Relaxed surfaces of Nb3Ir5 (I4/mmm)

Miller indices refer to the conventional cell with roughly a = 5.7 Å, c = 7.8 Å. A slab's termination, or an adsorbate's site, needn't be the most stable one. Unless it was free, the lattice is the bulk crystal's, which may come from another functional.

A (101) slab (10 Ir and 6 Nb atoms), relaxed in RPBE with the first 8 atoms held:
16
Lattice="5.6064 0 0 2.7433 4.8894 0 0 0 21.6694" pbc="T T F"
Ir 5.603 1.649 6.245
Ir 4.18 4.08 6.245
Nb 6.951 4.07 6.207
Ir 2.883 1.688 6.273
Nb 0.12 0.07 8.436
Ir 2.923 0.07 8.436
Ir 1.491 2.515 8.436
Nb 4.295 2.515 8.436
Nb 1.497 0.877 10.807
Ir 4.285 0.881 10.776
Ir 2.865 3.306 10.776
Ir 5.698 3.337 10.764
Nb 7.173 4.2 12.948
Ir 5.834 1.762 12.966
Ir 4.391 4.226 12.966
Nb 3.012 1.764 13.178

A (101) slab (10 Ir and 6 Nb atoms), relaxed in RPBE with the first 8 atoms held:
16
Lattice="5.6064 0 0 2.7433 4.8894 0 0 0 21.6694" pbc="T T F"
Nb 3.054 1.788 6.031
Ir 5.878 1.782 6.243
Nb 7.207 4.22 6.25
Ir 4.431 4.254 6.243
Nb 1.551 0.908 8.436
Ir 4.355 0.908 8.436
Ir 2.923 3.353 8.436
Ir 5.726 3.353 8.436
Nb 0.155 0.091 10.797
Ir 2.988 0.089 10.758
Nb 4.343 2.543 10.808
Ir 1.539 2.563 10.758
Ir 2.921 1.71 12.929
Ir 5.649 1.672 12.974
Ir 4.222 4.108 12.974
Nb 6.984 4.09 12.99

A (101) slab with CO added as an adsorbate (1 C, 10 Ir, 6 Nb and 1 O atoms), relaxed in RPBE with the first 8 atoms held:
18
Lattice="5.6064 0 0 2.7433 4.8894 0 0 0 21.6694" pbc="T T F"
Nb 3.054 1.788 6.031
Ir 5.878 1.782 6.243
Nb 7.207 4.22 6.25
Ir 4.431 4.254 6.243
Nb 1.551 0.908 8.436
Ir 4.355 0.908 8.436
Ir 2.923 3.353 8.436
Ir 5.726 3.353 8.436
Nb 0.147 0.086 10.789
Ir 2.991 0.093 10.765
Ir 1.544 2.563 10.765
Nb 4.357 2.552 10.798
Ir 5.648 1.666 12.947
Ir 4.217 4.111 12.947
Nb 6.989 4.093 12.97
Ir 2.838 1.663 13.103
C 2.963 1.735 14.968
O 3.039 1.779 16.131

A (101) slab with CO added as an adsorbate (1 C, 10 Ir, 6 Nb and 1 O atoms), relaxed in RPBE with the first 8 atoms held:
18
Lattice="5.6064 0 0 2.7433 4.8894 0 0 0 21.6694" pbc="T T F"
Ir 5.603 1.649 6.245
Ir 4.18 4.08 6.245
Nb 6.951 4.07 6.207
Ir 2.883 1.688 6.273
Nb 0.12 0.07 8.436
Ir 2.923 0.07 8.436
Ir 1.491 2.515 8.436
Nb 4.295 2.515 8.436
Nb 1.49 0.868 10.797
Ir 4.308 0.878 10.786
Ir 2.852 3.279 10.773
Ir 5.706 3.336 10.778
Nb 7.131 4.203 12.912
Ir 4.358 4.241 12.955
Nb 2.948 1.744 13.09
Ir 5.698 1.778 13.174
C 5.861 1.783 15.031
O 5.95 1.785 16.196

A (101) slab with CO added as an adsorbate (1 C, 10 Ir, 6 Nb and 1 O atoms), relaxed in RPBE with the first 8 atoms held:
18
Lattice="5.6064 0 0 2.7433 4.8894 0 0 0 21.6694" pbc="T T F"
Ir 5.603 1.649 6.245
Ir 4.18 4.08 6.245
Nb 6.951 4.07 6.207
Ir 2.883 1.688 6.273
Nb 0.12 0.07 8.436
Ir 2.923 0.07 8.436
Ir 1.491 2.515 8.436
Nb 4.295 2.515 8.436
Ir 5.716 3.347 10.745
Nb 1.555 0.911 10.782
Ir 4.296 0.889 10.794
Ir 2.877 3.312 10.794
Nb 7.093 4.154 12.924
Ir 5.774 1.733 12.991
Ir 4.336 4.187 12.99
Nb 3.105 1.818 13.364
C 1.282 0.75 14.336
O 2.143 1.262 15.168
